Relaxed crystal structures

Bi24ReTe23Se24 (P1), relaxed in r2SCAN+rVV10:
{"group": "P1", "cell": {"a": 13.045, "b": 14.754, "c": 14.987, "alpha": 65.2, "beta": 89.89, "gamma": 63.22}, "sites": [["Bi", "1a", 0.9377, 0.1246, 0.0998], ["Bi", "1a", 0.9568, 0.3569, 0.1827], ["Bi", "1a", 0.7828, 0.1141, 0.59], ["Bi", "1a", 0.8139, 0.3718, 0.6216], ["Bi", "1a", 0.6023, 0.1271, 0.0882], ["Bi", "1a", 0.6795, 0.3534, 0.1868], ["Bi", "1a", 0.4465, 0.1121, 0.5993], ["Bi", "1a", 0.4768, 0.3665, 0.632], ["Bi", "1a", 0.2705, 0.1308, 0.0814], ["Bi", "1a", 0.3105, 0.3742, 0.1071], ["Bi", "1a", 0.1122, 0.1129, 0.5926], ["Bi", "1a", 0.1622, 0.364, 0.6338], ["Bi", "1a", 0.6927, 0.6132, 0.8561], ["Bi", "1a", 0.7284, 0.8597, 0.8896], ["Bi", "1a", 0.5167, 0.6282, 0.3425], ["Bi", "1a", 0.5597, 0.874, 0.3694], ["Bi", "1a", 0.3545, 0.6203, 0.8416], ["Bi", "1a", 0.404, 0.859, 0.8877], ["Bi", "1a", 0.1882, 0.6206, 0.3449], ["Bi", "1a", 0.2251, 0.8695, 0.3816], ["Bi", "1a", 0.0231, 0.6215, 0.84], ["Bi", "1a", 0.0603, 0.8721, 0.8725], ["Bi", "1a", 0.8541, 0.6232, 0.3453], ["Bi", "1a", 0.8984, 0.8661, 0.3821], ["Re", "1a", 0.8213, 0.3421, 0.3546], ["Te", "1a", 0.1015, 0.1154, 0.9462], ["Te", "1a", 0.6495, 0.3739, 0.7727], ["Te", "1a", 0.9653, 0.1286, 0.413], ["Te", "1a", 0.4644, 0.3707, 0.2767], ["Te", "1a", 0.7812, 0.1156, 0.9484], ["Te", "1a", 0.325, 0.3571, 0.7819], ["Te", "1a", 0.6056, 0.1131, 0.4473], ["Te", "1a", 0.1559, 0.3716, 0.2762], ["Te", "1a", 0.4575, 0.093, 0.9417], ["Te", "1a", 0.975, 0.3736, 0.7706], ["Te", "1a", 0.2859, 0.1132, 0.4493], ["Te", "1a", 0.5702, 0.8478, 0.0441], ["Te", "1a", 0.853, 0.6151, 0.6975], ["Te", "1a", 0.3981, 0.8704, 0.5265], ["Te", "1a", 0.7189, 0.5656, 0.2166], ["Te", "1a", 0.2231, 0.8722, 0.0263], ["Te", "1a", 0.5291, 0.6157, 0.6985], ["Te", "1a", 0.0606, 0.8602, 0.5378], ["Te", "1a", 0.3559, 0.6132, 0.1976], ["Te", "1a", 0.8977, 0.8727, 0.0274], ["Te", "1a", 0.1866, 0.6226, 0.6827], ["Te", "1a", 0.7239, 0.8701, 0.5252], ["Te", "1a", 0.0272, 0.6137, 0.1986], ["Se", "1a", 0.8185, 0.3594, 0.0226], ["Se", "1a", 0.1153, 0.1292, 0.2243], ["Se", "1a", 0.6748, 0.3596, 0.4608], ["Se", "1a", 0.9335, 0.1334, 0.7183], ["Se", "1a", 0.484, 0.362, -0.0113], ["Se", "1a", 0.7624, 0.1258, 0.2312], ["Se", "1a", 0.3249, 0.3527, 0.4995], ["Se", "1a", 0.6262, 0.1307, 0.7165], ["Se", "1a", 0.1447, 0.3662, -0.0134], ["Se", "1a", 0.43, 0.1348, 0.2175], ["Se", "1a", 0.9592, 0.3554, 0.4642], ["Se", "1a", 0.2568, 0.1301, 0.7218], ["Se", "1a", 0.5713, 0.853, 0.7515], ["Se", "1a", 0.8593, 0.6261, 0.9785], ["Se", "1a", 0.3919, 0.8653, 0.2428], ["Se", "1a", 0.6797, 0.634, 0.4743], ["Se", "1a", 0.2357, 0.8604, 0.7448], ["Se", "1a", 0.5128, 0.6247, 0.9791], ["Se", "1a", 0.0689, 0.8574, 0.2488], ["Se", "1a", 0.3586, 0.628, 0.4771], ["Se", "1a", 0.8921, 0.8645, 0.7449], ["Se", "1a", 0.1799, 0.6341, 0.9716], ["Se", "1a", 0.7334, 0.8605, 0.2429], ["Se", "1a", 0.0134, 0.6246, 0.4786]]}

Bi23WTe24Se24 (P1), relaxed in r2SCAN+rVV10:
{"group": "P1", "cell": {"a": 12.925, "b": 14.353, "c": 15.398, "alpha": 70.86, "beta": 89.75, "gamma": 59.29}, "sites": [["W", "1a", 0.9373, 0.1327, 0.1217], ["Bi", "1a", 0.9615, 0.3791, 0.1617], ["Bi", "1a", 0.7923, 0.1256, 0.6056], ["Bi", "1a", 0.8081, 0.3745, 0.6644], ["Bi", "1a", 0.6081, 0.1307, 0.0954], ["Bi", "1a", 0.6269, 0.384, 0.1545], ["Bi", "1a", 0.4539, 0.1307, 0.6038], ["Bi", "1a", 0.4809, 0.3717, 0.6679], ["Bi", "1a", 0.2886, 0.1229, 0.1017], ["Bi", "1a", 0.2937, 0.3795, 0.1564], ["Bi", "1a", 0.121, 0.1311, 0.598], ["Bi", "1a", 0.1443, 0.3755, 0.6596], ["Bi", "1a", 0.6992, 0.6205, 0.8421], ["Bi", "1a", 0.7209, 0.8651, 0.9018], ["Bi", "1a", 0.5384, 0.6246, 0.3482], ["Bi", "1a", 0.5516, 0.8771, 0.3982], ["Bi", "1a", 0.3639, 0.6249, 0.8367], ["Bi", "1a", 0.3867, 0.8711, 0.895], ["Bi", "1a", 0.1907, 0.6477, 0.328], ["Bi", "1a", 0.224, 0.8768, 0.403], ["Bi", "1a", 0.039, 0.6195, 0.8427], ["Bi", "1a", 0.0471, 0.8735, 0.8947], ["Bi", "1a", 0.8683, 0.6292, 0.3403], ["Bi", "1a", 0.8834, 0.8814, 0.3954], ["Te", "1a", 0.7981, 0.3713, 0.3113], ["Te", "1a", 0.0959, 0.1126, 0.9896], ["Te", "1a", 0.6551, 0.361, 0.8207], ["Te", "1a", 0.9485, 0.1349, 0.4503], ["Te", "1a", 0.4619, 0.3783, 0.304], ["Te", "1a", 0.8096, 0.1223, 0.977], ["Te", "1a", 0.3071, 0.3715, 0.815], ["Te", "1a", 0.6261, 0.1226, 0.4571], ["Te", "1a", 0.1381, 0.366, 0.3104], ["Te", "1a", 0.4416, 0.1303, 0.9502], ["Te", "1a", 0.9776, 0.3705, 0.8093], ["Te", "1a", 0.2879, 0.1303, 0.4494], ["Te", "1a", 0.5552, 0.8637, 0.0517], ["Te", "1a", 0.875, 0.6132, 0.6987], ["Te", "1a", 0.3952, 0.8649, 0.5531], ["Te", "1a", 0.6992, 0.6302, 0.1924], ["Te", "1a", 0.2208, 0.8681, 0.0428], ["Te", "1a", 0.5347, 0.6231, 0.6902], ["Te", "1a", 0.0542, 0.8721, 0.5491], ["Te", "1a", 0.3785, 0.6196, 0.1961], ["Te", "1a", 0.8913, 0.8655, 0.0509], ["Te", "1a", 0.1939, 0.633, 0.6871], ["Te", "1a", 0.7218, 0.8772, 0.5432], ["Te", "1a", 0.0319, 0.6303, 0.1866], ["Se", "1a", 0.8173, 0.3477, 0.0404], ["Se", "1a", 0.0836, 0.1359, 0.2223], ["Se", "1a", 0.6453, 0.3629, 0.5359], ["Se", "1a", 0.9523, 0.137, 0.731], ["Se", "1a", 0.474, 0.3674, 0.029], ["Se", "1a", 0.7814, 0.1418, 0.2204], ["Se", "1a", 0.3191, 0.3672, 0.5346], ["Se", "1a", 0.6161, 0.134, 0.7352], ["Se", "1a", 0.1381, 0.3588, 0.0338], ["Se", "1a", 0.4445, 0.141, 0.2286], ["Se", "1a", 0.9814, 0.3679, 0.5323], ["Se", "1a", 0.2805, 0.1373, 0.7305], ["Se", "1a", 0.5652, 0.8573, 0.7694], ["Se", "1a", 0.8621, 0.6287, 0.971], ["Se", "1a", 0.3935, 0.8627, 0.2718], ["Se", "1a", 0.6974, 0.6394, 0.4704], ["Se", "1a", 0.2265, 0.8626, 0.7682], ["Se", "1a", 0.5245, 0.6342, 0.9675], ["Se", "1a", 0.0525, 0.8908, 0.2564], ["Se", "1a", 0.3544, 0.6398, 0.4667], ["Se", "1a", 0.8913, 0.8577, 0.7706], ["Se", "1a", 0.1949, 0.6368, 0.9685], ["Se", "1a", 0.7263, 0.867, 0.2688], ["Se", "1a", 0.0286, 0.6451, 0.4622]]}

Bi23TcTe24Se24 (Cm), relaxed in r2SCAN+rVV10:
{"group": "Cm", "cell": {"a": 26.984, "b": 12.922, "c": 15.063, "beta": 120.8}, "sites": [["Bi", "2a", 0, 0, 0], ["Bi", "2a", 0.1226, 0, 0.4708], ["Bi", "2a", 0.2493, 0, 0.2503], ["Bi", "2a", 0.3729, 0, 0.7188], ["Bi", "2a", 0.6232, 0, 0.9677], ["Bi", "2a", 0.747, 0, 0.7474], ["Bi", "2a", 0.8725, 0, 0.2195], ["Bi", "4b", 0.1218, 0.3351, 0.4698], ["Bi", "4b", 0.1231, 0.1683, 0.9659], ["Bi", "4b", 0.2469, 0.1657, 0.7462], ["Bi", "4b", 0.2467, 0.3339, 0.2469], ["Bi", "4b", 0.3724, 0.333, 0.7162], ["Bi", "4b", 0.3733, 0.1655, 0.2198], ["Bi", "4b", 0.4962, 0.3342, 0.4964], ["Bi", "4b", 0.4971, 0.1653, 0.9954], ["Tc", "2a", 0.4946, 0, 0.4861], ["Te", "2a", 0.1245, 0, 0.8178], ["Te", "2a", 0.2484, 0, 0.8984], ["Te", "2a", 0.3743, 0, 0.0689], ["Te", "2a", 0.4978, 0, 0.1477], ["Te", "2a", 0.6239, 0, 0.3195], ["Te", "2a", 0.7471, 0, 0.3976], ["Te", "2a", 0.8734, 0, 0.5669], ["Te", "2a", 0.9975, 0, 0.6478], ["Te", "4b", 0.1244, 0.169, 0.3222], ["Te", "4b", 0.1238, 0.335, 0.8157], ["Te", "4b", 0.2461, 0.1683, 0.3985], ["Te", "4b", 0.2457, 0.3315, 0.8975], ["Te", "4b", 0.3753, 0.1645, 0.5672], ["Te", "4b", 0.3746, 0.3327, 0.0705], ["Te", "4b", 0.4936, 0.1466, 0.6237], ["Te", "4b", 0.4961, 0.3308, 0.1471], ["Se", "2a", 0.1214, 0, 0.1045], ["Se", "2a", 0.2497, 0, 0.6111], ["Se", "2a", 0.3801, 0, 0.3649], ["Se", "2a", 0.4999, 0, 0.8596], ["Se", "2a", 0.602, 0, 0.5898], ["Se", "2a", 0.7496, 0, 0.1116], ["Se", "2a", 0.8659, 0, 0.8488], ["Se", "2a", 0.9995, 0, 0.3605], ["Se", "4b", 0.1178, 0.1676, 0.6014], ["Se", "4b", 0.1184, 0.3328, 0.1001], ["Se", "4b", 0.2477, 0.3355, 0.6106], ["Se", "4b", 0.2498, 0.1629, 0.1141], ["Se", "4b", 0.3683, 0.1676, 0.8501], ["Se", "4b", 0.3684, 0.3327, 0.3516], ["Se", "4b", 0.4976, 0.1458, 0.3732], ["Se", "4b", 0.4992, 0.3352, 0.8608]]}

Bi23TcTe24Se24 (Cm), relaxed in r2SCAN:
{"group": "Cm", "cell": {"a": 24.919, "b": 13.037, "c": 16.23, "beta": 111.72}, "sites": [["Bi", "2a", 0, 0, 0], ["Bi", "2a", 0.1229, 0, 0.4453], ["Bi", "2a", 0.25, 0, 0.25], ["Bi", "2a", 0.3734, 0, 0.7006], ["Bi", "2a", 0.4995, 0, 0.4975], ["Bi", "2a", 0.6243, 0, 0.9552], ["Bi", "2a", 0.7489, 0, 0.7497], ["Bi", "4b", 0.1222, 0.1671, 0.9467], ["Bi", "4b", 0.1226, 0.333, 0.4458], ["Bi", "4b", 0.248, 0.1673, 0.7476], ["Bi", "4b", 0.2482, 0.3363, 0.2433], ["Bi", "4b", 0.3724, 0.3338, 0.6983], ["Bi", "4b", 0.3732, 0.1687, 0.1988], ["Bi", "4b", 0.4969, 0.1667, 0.9949], ["Bi", "4b", 0.4979, 0.3349, 0.4917], ["Tc", "2a", 0.8604, 0, 0.1911], ["Te", "2a", 0.1245, 0, 0.8076], ["Te", "2a", 0.2454, 0, 0.887], ["Te", "2a", 0.3759, 0, 0.0614], ["Te", "2a", 0.497, 0, 0.1365], ["Te", "2a", 0.6244, 0, 0.3065], ["Te", "2a", 0.7455, 0, 0.3846], ["Te", "2a", 0.8747, 0, 0.5583], ["Te", "2a", 0.9957, 0, 0.6329], ["Te", "4b", 0.1264, 0.3358, 0.8106], ["Te", "4b", 0.1275, 0.1674, 0.3064], ["Te", "4b", 0.2472, 0.3332, 0.8888], ["Te", "4b", 0.2491, 0.1697, 0.3865], ["Te", "4b", 0.3765, 0.1664, 0.5598], ["Te", "4b", 0.3781, 0.3538, 0.0777], ["Te", "4b", 0.4976, 0.1688, 0.6347], ["Te", "4b", 0.4987, 0.3346, 0.1403], ["Se", "2a", 0.0066, 0, 0.3704], ["Se", "2a", 0.1161, 0, 0.0685], ["Se", "2a", 0.2569, 0, 0.6281], ["Se", "2a", 0.3663, 0, 0.3197], ["Se", "2a", 0.5056, 0, 0.8776], ["Se", "2a", 0.6158, 0, 0.5669], ["Se", "2a", 0.7499, 0, 0.1179], ["Se", "2a", 0.8653, 0, 0.8197], ["Se", "4b", 0.0059, 0.1665, 0.8763], ["Se", "4b", 0.0063, 0.3336, 0.374], ["Se", "4b", 0.1133, 0.3319, 0.069], ["Se", "4b", 0.1143, 0.1656, 0.5654], ["Se", "4b", 0.2561, 0.3334, 0.6272], ["Se", "4b", 0.257, 0.1671, 0.127], ["Se", "4b", 0.3645, 0.1672, 0.8196], ["Se", "4b", 0.3653, 0.3562, 0.3049]]}

Bi24RuTe23Se24 (Cm), relaxed in r2SCAN+rVV10:
{"group": "Cm", "cell": {"a": 26.302, "b": 12.962, "c": 15.248, "beta": 118.54}, "sites": [["Bi", "2a", 0, 0, 0], ["Bi", "2a", 0.1192, 0, 0.7663], ["Bi", "2a", 0.2442, 0, 0.2408], ["Bi", "2a", 0.3706, 0, 0.0176], ["Bi", "2a", 0.4963, 0, 0.494], ["Bi", "2a", 0.62, 0, 0.2608], ["Bi", "2a", 0.7484, 0, 0.746], ["Bi", "2a", 0.8688, 0, 0.5152], ["Bi", "4b", 0.1166, 0.3338, 0.764], ["Bi", "4b", 0.1237, 0.14, 0.3108], ["Bi", "4b", 0.2443, 0.3358, 0.2373], ["Bi", "4b", 0.2482, 0.1714, 0.7524], ["Bi", "4b", 0.3657, 0.1671, 0.5119], ["Bi", "4b", 0.374, 0.3356, 0.026], ["Bi", "4b", 0.497, 0.3343, 0.495], ["Bi", "4b", 0.4997, 0.1665, 0.9968], ["Ru", "2a", 0.1253, 0, 0.4405], ["Te", "2a", 0.0142, 0, 0.3587], ["Te", "2a", 0.2286, 0, 0.5841], ["Te", "2a", 0.35, 0, 0.6449], ["Te", "2a", 0.4934, 0, 0.8404], ["Te", "2a", 0.6128, 0, 0.9103], ["Te", "2a", 0.7513, 0, 0.091], ["Te", "2a", 0.8726, 0, 0.175], ["Te", "4b", 0.1182, 0.1669, 0.9161], ["Te", "4b", 0.1203, 0.3377, 0.4232], ["Te", "4b", 0.248, 0.1657, 0.0943], ["Te", "4b", 0.2483, 0.3336, 0.5984], ["Te", "4b", 0.3692, 0.1655, 0.1687], ["Te", "4b", 0.3686, 0.3321, 0.6655], ["Te", "4b", 0.4982, 0.3341, 0.8472], ["Te", "4b", 0.4995, 0.1674, 0.3483], ["Se", "2a", 0.1262, 0, 0.1519], ["Se", "2a", 0.241, 0, 0.8759], ["Se", "2a", 0.3766, 0, 0.3883], ["Se", "2a", 0.4913, 0, 0.1243], ["Se", "2a", 0.6277, 0, 0.6411], ["Se", "2a", 0.7414, 0, 0.3718], ["Se", "2a", 0.8785, 0, 0.893], ["Se", "2a", 0.9907, 0, 0.6248], ["Se", "4b", 0.126, 0.3356, 0.1411], ["Se", "4b", 0.1272, 0.1627, 0.6371], ["Se", "4b", 0.2397, 0.3295, 0.8732], ["Se", "4b", 0.2427, 0.1723, 0.3722], ["Se", "4b", 0.3766, 0.3364, 0.3875], ["Se", "4b", 0.3781, 0.167, 0.8924], ["Se", "4b", 0.4909, 0.1685, 0.6234], ["Se", "4b", 0.4931, 0.3323, 0.1267]]}

Bi24OsTe23Se24 (Cm), relaxed in r2SCAN+rVV10:
{"group": "Cm", "cell": {"a": 26.285, "b": 12.962, "c": 15.289, "beta": 118.41}, "sites": [["Bi", "2a", 0, 0, 0], ["Bi", "2a", 0.1195, 0, 0.7688], ["Bi", "2a", 0.2443, 0, 0.2396], ["Bi", "2a", 0.371, 0, 0.0186], ["Bi", "2a", 0.4965, 0, 0.4933], ["Bi", "2a", 0.6205, 0, 0.2613], ["Bi", "2a", 0.7482, 0, 0.7445], ["Bi", "2a", 0.8691, 0, 0.5163], ["Bi", "4b", 0.1167, 0.3342, 0.7659], ["Bi", "4b", 0.124, 0.1421, 0.3085], ["Bi", "4b", 0.2446, 0.3358, 0.2372], ["Bi", "4b", 0.2478, 0.1721, 0.7523], ["Bi", "4b", 0.3656, 0.1662, 0.513], ["Bi", "4b", 0.374, 0.3354, 0.0259], ["Bi", "4b", 0.497, 0.3323, 0.4977], ["Bi", "4b", 0.4996, 0.1665, 0.9965], ["Os", "2a", 0.1232, 0, 0.4336], ["Te", "2a", 0.0138, 0, 0.3603], ["Te", "2a", 0.2236, 0, 0.5794], ["Te", "2a", 0.3482, 0, 0.6441], ["Te", "2a", 0.4934, 0, 0.8405], ["Te", "2a", 0.6132, 0, 0.9129], ["Te", "2a", 0.7509, 0, 0.0898], ["Te", "2a", 0.8719, 0, 0.1735], ["Te", "4b", 0.1183, 0.1669, 0.9172], ["Te", "4b", 0.1203, 0.3383, 0.4235], ["Te", "4b", 0.2483, 0.1657, 0.0942], ["Te", "4b", 0.248, 0.3334, 0.5978], ["Te", "4b", 0.3695, 0.1656, 0.169], ["Te", "4b", 0.3685, 0.3318, 0.6659], ["Te", "4b", 0.4981, 0.3341, 0.8473], ["Te", "4b", 0.4996, 0.168, 0.349], ["Se", "2a", 0.1268, 0, 0.1505], ["Se", "2a", 0.2411, 0, 0.8753], ["Se", "2a", 0.3772, 0, 0.3897], ["Se", "2a", 0.4916, 0, 0.1243], ["Se", "2a", 0.628, 0, 0.6429], ["Se", "2a", 0.7416, 0, 0.3713], ["Se", "2a", 0.8788, 0, 0.8938], ["Se", "2a", 0.9908, 0, 0.6256], ["Se", "4b", 0.1273, 0.1655, 0.641], ["Se", "4b", 0.1266, 0.3362, 0.1415], ["Se", "4b", 0.24, 0.329, 0.8728], ["Se", "4b", 0.2436, 0.173, 0.3714], ["Se", "4b", 0.3773, 0.3362, 0.3895], ["Se", "4b", 0.3786, 0.1668, 0.8935], ["Se", "4b", 0.4911, 0.168, 0.6242], ["Se", "4b", 0.4929, 0.3323, 0.1263]]}

Bi24IrTe23Se24 (Cm), relaxed in r2SCAN+rVV10:
{"group": "Cm", "cell": {"a": 26.202, "b": 12.97, "c": 15.281, "beta": 118.16}, "sites": [["Bi", "2a", 0, 0, 0], ["Bi", "2a", 0.1207, 0, 0.7699], ["Bi", "2a", 0.2459, 0, 0.2426], ["Bi", "2a", 0.3712, 0, 0.0188], ["Bi", "2a", 0.4974, 0, 0.4964], ["Bi", "2a", 0.6214, 0, 0.2647], ["Bi", "2a", 0.7488, 0, 0.7464], ["Bi", "2a", 0.8714, 0, 0.5179], ["Bi", "4b", 0.1176, 0.334, 0.767], ["Bi", "4b", 0.1242, 0.1446, 0.3063], ["Bi", "4b", 0.2454, 0.3354, 0.2389], ["Bi", "4b", 0.2482, 0.1711, 0.7475], ["Bi", "4b", 0.3678, 0.1674, 0.5147], ["Bi", "4b", 0.3735, 0.3353, 0.0259], ["Bi", "4b", 0.4986, 0.3336, 0.4934], ["Bi", "4b", 0.4997, 0.1663, 0.9968], ["Ir", "2a", 0.123, 0, 0.4287], ["Te", "2a", 0.013, 0, 0.3571], ["Te", "2a", 0.2244, 0, 0.5784], ["Te", "2a", 0.3469, 0, 0.6429], ["Te", "2a", 0.4921, 0, 0.8412], ["Te", "2a", 0.612, 0, 0.9125], ["Te", "2a", 0.7493, 0, 0.0903], ["Te", "2a", 0.8704, 0, 0.1729], ["Te", "4b", 0.1193, 0.1667, 0.9182], ["Te", "4b", 0.1212, 0.337, 0.4249], ["Te", "4b", 0.2487, 0.1655, 0.0953], ["Te", "4b", 0.2492, 0.3349, 0.5976], ["Te", "4b", 0.3701, 0.1657, 0.1696], ["Te", "4b", 0.3701, 0.3324, 0.6672], ["Te", "4b", 0.4988, 0.334, 0.8477], ["Te", "4b", 0.4999, 0.1667, 0.348], ["Se", "2a", 0.1276, 0, 0.153], ["Se", "2a", 0.2417, 0, 0.8728], ["Se", "2a", 0.3779, 0, 0.3906], ["Se", "2a", 0.4917, 0, 0.1243], ["Se", "2a", 0.6286, 0, 0.6437], ["Se", "2a", 0.7421, 0, 0.3721], ["Se", "2a", 0.8792, 0, 0.8944], ["Se", "2a", 0.9919, 0, 0.6233], ["Se", "4b", 0.1272, 0.333, 0.1461], ["Se", "4b", 0.1277, 0.1662, 0.6419], ["Se", "4b", 0.2403, 0.3287, 0.8715], ["Se", "4b", 0.2439, 0.1716, 0.3727], ["Se", "4b", 0.3784, 0.336, 0.3898], ["Se", "4b", 0.3792, 0.1672, 0.8945], ["Se", "4b", 0.4915, 0.1663, 0.6242], ["Se", "4b", 0.4928, 0.333, 0.1261]]}

AgBi24Te23Se24 (P1), relaxed in r2SCAN+rVV10:
{"group": "P1", "cell": {"a": 12.937, "b": 14.182, "c": 15.633, "alpha": 71.27, "beta": 89.49, "gamma": 59.46}, "sites": [["Bi", "1a", 0.9377, 0.1246, 0.0998], ["Bi", "1a", 0.9553, 0.3879, 0.1364], ["Bi", "1a", 0.7706, 0.1279, 0.583], ["Bi", "1a", 0.7816, 0.3808, 0.6419], ["Bi", "1a", 0.606, 0.1248, 0.0974], ["Bi", "1a", 0.6197, 0.3819, 0.1446], ["Bi", "1a", 0.4333, 0.1241, 0.5983], ["Bi", "1a", 0.4487, 0.3768, 0.6498], ["Bi", "1a", 0.2706, 0.1217, 0.0995], ["Bi", "1a", 0.2873, 0.3808, 0.1523], ["Bi", "1a", 0.0898, 0.1316, 0.5825], ["Bi", "1a", 0.1213, 0.3744, 0.6508], ["Bi", "1a", 0.6832, 0.6258, 0.8449], ["Bi", "1a", 0.6986, 0.8801, 0.8983], ["Bi", "1a", 0.5094, 0.6272, 0.346], ["Bi", "1a", 0.5279, 0.882, 0.3933], ["Bi", "1a", 0.3445, 0.6323, 0.8388], ["Bi", "1a", 0.3705, 0.879, 0.9007], ["Bi", "1a", 0.1779, 0.627, 0.3475], ["Bi", "1a", 0.1908, 0.883, 0.4001], ["Bi", "1a", 0.0188, 0.6277, 0.8393], ["Bi", "1a", 0.0322, 0.8822, 0.8903], ["Bi", "1a", 0.841, 0.6273, 0.3411], ["Bi", "1a", 0.8665, 0.8746, 0.4028], ["Ag", "1a", 0.7884, 0.3773, 0.3226], ["Te", "1a", 0.1045, 0.1259, 0.9515], ["Te", "1a", 0.6163, 0.3804, 0.791], ["Te", "1a", 0.9205, 0.1505, 0.4298], ["Te", "1a", 0.4519, 0.382, 0.2942], ["Te", "1a", 0.7711, 0.1279, 0.9502], ["Te", "1a", 0.2869, 0.3716, 0.8001], ["Te", "1a", 0.5989, 0.1237, 0.4477], ["Te", "1a", 0.1157, 0.3813, 0.2916], ["Te", "1a", 0.4342, 0.1296, 0.9493], ["Te", "1a", 0.9458, 0.3791, 0.7921], ["Te", "1a", 0.2711, 0.1263, 0.4465], ["Te", "1a", 0.5367, 0.8743, 0.0493], ["Te", "1a", 0.85, 0.6251, 0.6982], ["Te", "1a", 0.3612, 0.8819, 0.5419], ["Te", "1a", 0.6914, 0.5976, 0.203], ["Te", "1a", 0.1946, 0.8808, 0.0412], ["Te", "1a", 0.5192, 0.6267, 0.6969], ["Te", "1a", 0.0326, 0.8719, 0.5525], ["Te", "1a", 0.3434, 0.6305, 0.1987], ["Te", "1a", 0.866, 0.8817, 0.0405], ["Te", "1a", 0.1766, 0.6371, 0.6869], ["Te", "1a", 0.6924, 0.8787, 0.5438], ["Te", "1a", 0.0138, 0.629, 0.1978], ["Se", "1a", 0.7965, 0.3639, 0.0231], ["Se", "1a", 0.0893, 0.1468, 0.2203], ["Se", "1a", 0.6234, 0.3683, 0.5178], ["Se", "1a", 0.923, 0.1426, 0.7126], ["Se", "1a", 0.4713, 0.3676, 0.0272], ["Se", "1a", 0.7595, 0.1427, 0.2216], ["Se", "1a", 0.2931, 0.3629, 0.5244], ["Se", "1a", 0.5955, 0.1395, 0.7163], ["Se", "1a", 0.1284, 0.3645, 0.0229], ["Se", "1a", 0.4267, 0.1434, 0.2192], ["Se", "1a", 0.9592, 0.3705, 0.5197], ["Se", "1a", 0.2533, 0.1367, 0.7161], ["Se", "1a", 0.5421, 0.864, 0.7742], ["Se", "1a", 0.8427, 0.6403, 0.9672], ["Se", "1a", 0.3695, 0.8673, 0.272], ["Se", "1a", 0.6681, 0.6433, 0.4663], ["Se", "1a", 0.2104, 0.8694, 0.771], ["Se", "1a", 0.5032, 0.6392, 0.9668], ["Se", "1a", 0.0372, 0.8653, 0.275], ["Se", "1a", 0.333, 0.6442, 0.4707], ["Se", "1a", 0.8724, 0.8659, 0.7706], ["Se", "1a", 0.1721, 0.6437, 0.9652], ["Se", "1a", 0.7058, 0.8671, 0.2717], ["Se", "1a", 0.0019, 0.637, 0.4693]]}

Bi23AuTe24Se24 (Cm), relaxed in r2SCAN+rVV10:
{"group": "Cm", "cell": {"a": 26.229, "b": 12.913, "c": 15.275, "beta": 117.24}, "sites": [["Bi", "2a", 0, 0, 0], ["Bi", "2a", 0.121, 0, 0.7689], ["Bi", "2a", 0.2486, 0, 0.2453], ["Bi", "2a", 0.3732, 0, 0.0244], ["Bi", "2a", 0.4997, 0, 0.4988], ["Bi", "2a", 0.6231, 0, 0.2773], ["Bi", "2a", 0.7494, 0, 0.7473], ["Bi", "4b", 0.0015, 0.1613, 0.5115], ["Bi", "4b", 0.0018, 0.334, 0.0042], ["Bi", "4b", 0.1248, 0.1673, 0.2807], ["Bi", "4b", 0.1248, 0.333, 0.7796], ["Bi", "4b", 0.2508, 0.336, 0.2535], ["Bi", "4b", 0.252, 0.1642, 0.7535], ["Bi", "4b", 0.3742, 0.1668, 0.5302], ["Bi", "4b", 0.3751, 0.3342, 0.0317], ["Au", "2a", 0.8718, 0, 0.5356], ["Te", "2a", 0.0026, 0, 0.358], ["Te", "2a", 0.1221, 0, 0.4275], ["Te", "2a", 0.2516, 0, 0.6011], ["Te", "2a", 0.372, 0, 0.6784], ["Te", "2a", 0.5032, 0, 0.855], ["Te", "2a", 0.623, 0, 0.9275], ["Te", "2a", 0.7521, 0, 0.1026], ["Te", "2a", 0.8724, 0, 0.1795], ["Te", "4b", 0.0005, 0.167, 0.8528], ["Te", "4b", 0.1193, 0.1634, 0.922], ["Te", "4b", 0.1188, 0.3342, 0.4248], ["Te", "4b", 0.2494, 0.1684, 0.0997], ["Te", "4b", 0.2505, 0.336, 0.5972], ["Te", "4b", 0.3678, 0.3533, 0.6593], ["Te", "4b", 0.3694, 0.1655, 0.1751], ["Te", "4b", 0.4989, 0.1702, 0.3541], ["Se", "2a", 0.0035, 0, 0.6461], ["Se", "2a", 0.131, 0, 0.1508], ["Se", "2a", 0.2492, 0, 0.8804], ["Se", "2a", 0.3815, 0, 0.4013], ["Se", "2a", 0.4933, 0, 0.1294], ["Se", "2a", 0.6316, 0, 0.6505], ["Se", "2a", 0.7411, 0, 0.3778], ["Se", "2a", 0.8818, 0, 0.9018], ["Se", "4b", 0.1332, 0.1696, 0.6486], ["Se", "4b", 0.1328, 0.3325, 0.151], ["Se", "4b", 0.2434, 0.1668, 0.3792], ["Se", "4b", 0.2433, 0.3322, 0.8785], ["Se", "4b", 0.3813, 0.3593, 0.4227], ["Se", "4b", 0.3831, 0.1695, 0.9002], ["Se", "4b", 0.4925, 0.1663, 0.6318], ["Se", "4b", 0.4933, 0.3329, 0.1316]]}
